Relaxed crystal structures

WSi2O6 (C2/c), relaxed in r2SCAN+U:
{"group": "C2/c", "cell": {"a": 9.724, "b": 9.093, "c": 5.373, "beta": 110.65}, "sites": [["W", "4e", 0, 0.1061, 0.25], ["Si", "8f", 0.1933, 0.4187, 0.2457], ["O", "8f", 0.1237, 0.0641, 0.6352], ["O", "8f", 0.1397, 0.2516, 0.2082], ["O", "8f", 0.1387, 0.4977, 0.4636]]}

HfW2O8 (P213), relaxed in r2SCAN+U:
{"group": "P2_13", "cell": {"a": 9.174}, "sites": [["Hf", "4a", 0.0016, 0.0016, 0.0016], ["W", "4a", 0.3417, 0.3417, 0.3417], ["W", "4a", 0.6006, 0.6006, 0.6006], ["O", "12b", 0.2053, 0.4385, 0.447], ["O", "12b", 0.7877, 0.5678, 0.5566], ["O", "4a", 0.4914, 0.4914, 0.4914], ["O", "4a", 0.2338, 0.2338, 0.2338]]}

La2W3O12 (C2/c), relaxed in r2SCAN+U:
{"group": "C2/c", "cell": {"a": 7.92, "b": 11.841, "c": 11.742, "beta": 109.84}, "sites": [["La", "8f", 0.3357, 0.3763, 0.4038], ["W", "4e", 0, 0.1326, 0.25], ["W", "8f", 0.142, 0.3965, 0.0457], ["O", "8f", 0.1601, 0.0461, 0.2194], ["O", "8f", 0.1233, 0.2098, 0.3857], ["O", "8f", 0.2189, 0.3285, 0.19], ["O", "8f", 0.357, 0.4496, 0.0385], ["O", "8f", 0.06, 0.4625, 0.4276], ["O", "8f", 0.0547, 0.2885, 0.9407]]}

Cs2Mg2W3O12 (P213), relaxed in r2SCAN+U:
{"group": "P2_13", "cell": {"a": 10.917}, "sites": [["Cs", "4a", 0.0718, 0.0718, 0.0718], ["Cs", "4a", 0.2925, 0.2925, 0.2925], ["Mg", "4a", 0.5873, 0.5873, 0.5873], ["Mg", "4a", 0.8638, 0.8638, 0.8638], ["W", "12b", 0.6267, 0.448, 0.2766], ["O", "12b", 0.6453, 0.4989, 0.4296], ["O", "12b", 0.7675, 0.4719, 0.198], ["O", "12b", 0.5795, 0.2919, 0.2689], ["O", "12b", 0.514, 0.537, 0.1996]]}

Ag3Ga3W2O12 (Ia-3d), relaxed in r2SCAN+U:
{"group": "Ia-3d", "cell": {"a": 12.599}, "sites": [["Ag", "24c", 0.125, 0, 0.25], ["Ga", "24d", 0.375, 0, 0.25], ["W", "16a", 0, 0, 0], ["O", "96h", 0.9659, 0.0411, 0.1428]]}

Pb3Zn3W2O12 (Ia-3d), relaxed in r2SCAN+U:
{"group": "Ia-3d", "cell": {"a": 12.897}, "sites": [["Pb", "24c", 0.125, 0, 0.25], ["Zn", "24d", 0.375, 0, 0.25], ["W", "16a", 0, 0, 0], ["O", "96h", 0.9682, 0.0451, 0.1392]]}

SrPb2Zn3W2O12 (I41/acd), relaxed in r2SCAN+U:
{"group": "I4_1/acd", "origin": 2, "cell": {"a": 12.857, "c": 12.888}, "sites": [["Sr", "8b", 0, 0.25, 0.125], ["Pb", "16e", 0.1254, 0, 0.25], ["Zn", "8a", 0, 0.25, 0.375], ["Zn", "16e", 0.3759, 0, 0.25], ["W", "16c", 0, 0, 0], ["O", "32g", 0.9686, 0.0464, 0.139], ["O", "32g", 0.1395, 0.9681, 0.0455], ["O", "32g", 0.0451, 0.1396, 0.9691]]}

AgPb2Zn2GaW2O12 (I41/acd), relaxed in r2SCAN+U:
{"group": "I4_1/acd", "origin": 2, "cell": {"a": 12.846, "c": 12.727}, "sites": [["Ag", "8b", 0, 0.25, 0.125], ["Pb", "16e", 0.1198, 0, 0.25], ["Ga", "8a", 0, 0.25, 0.375], ["Zn", "16e", 0.3713, 0, 0.25], ["W", "16c", 0, 0, 0], ["O", "32g", 0.9661, 0.0428, 0.1388], ["O", "32g", 0.1393, 0.9723, 0.046], ["O", "32g", 0.0421, 0.143, 0.9635]]}

Pb2CdZn3W2O12 (I41/acd), relaxed in r2SCAN+U:
{"group": "I4_1/acd", "origin": 2, "cell": {"a": 12.81, "c": 12.81}, "sites": [["Cd", "8b", 0, 0.25, 0.125], ["Pb", "16e", 0.1198, 0, 0.25], ["Zn", "8a", 0, 0.25, 0.375], ["Zn", "16e", 0.3689, 0, 0.25], ["W", "16c", 0, 0, 0], ["O", "32g", 0.9632, 0.0378, 0.1389], ["O", "32g", 0.1384, 0.9702, 0.0487], ["O", "32g", 0.0424, 0.1461, 0.9802]]}

AgPb2Zn2GaW2O12 (Pm), relaxed in r2SCAN+U:
{"group": "Pm", "cell": {"a": 7.698, "b": 5.628, "c": 7.992, "beta": 119.8}, "sites": [["Pb", "1a", 0.21, 0, 0.105], ["Pb", "1b", 0.8427, 0.5, 0.9059], ["Ag", "1b", 0.2142, 0.5, 0.3992], ["Ga", "1a", 0.8715, 0, 0.2275], ["Zn", "1b", 0.217, 0.5, 0.8177], ["Zn", "1a", 0.8938, 0, 0.6503], ["W", "1a", 0.4688, 0, 0.7561], ["W", "1b", 0.6709, 0.5, 0.3296], ["O", "2c", 1.0005, 0.236, 0.1695], ["O", "2c", 0.0455, 0.2527, 0.8372], ["O", "2c", 0.3133, 0.2556, 0.681], ["O", "2c", 0.8199, 0.2271, 0.3969], ["O", "1a", 0.6059, 0, 1.0147], ["O", "1a", 0.6317, 0, 0.658], ["O", "1b", 0.5482, 0.5, 0.4618], ["O", "1b", 0.4893, 0.5, 0.0825]]}

AgPb2Zn2GaW2O12 (Ibca), relaxed in r2SCAN+U:
{"group": "Ibca", "cell": {"a": 12.838, "b": 12.824, "c": 12.793}, "sites": [["Ag", "8e", 0, 0.25, 0.1255], ["Pb", "8c", 0.121, 0, 0.25], ["Pb", "8d", 0.25, 0.1286, 0], ["Ga", "8c", 0.3735, 0, 0.25], ["Zn", "8d", 0.25, 0.3764, 0], ["Zn", "8e", 0, 0.25, 0.3758], ["W", "8a", 0, 0, 0], ["W", "8b", 0.25, 0.25, 0.25], ["O", "16f", 0.9614, 0.0385, 0.1433], ["O", "16f", 0.1381, 0.9682, 0.0479], ["O", "16f", 0.0446, 0.1391, 0.9724], ["O", "16f", 0.2107, 0.2797, 0.1099], ["O", "16f", 0.1113, 0.2043, 0.2792], ["O", "16f", 0.2861, 0.1064, 0.2075]]}
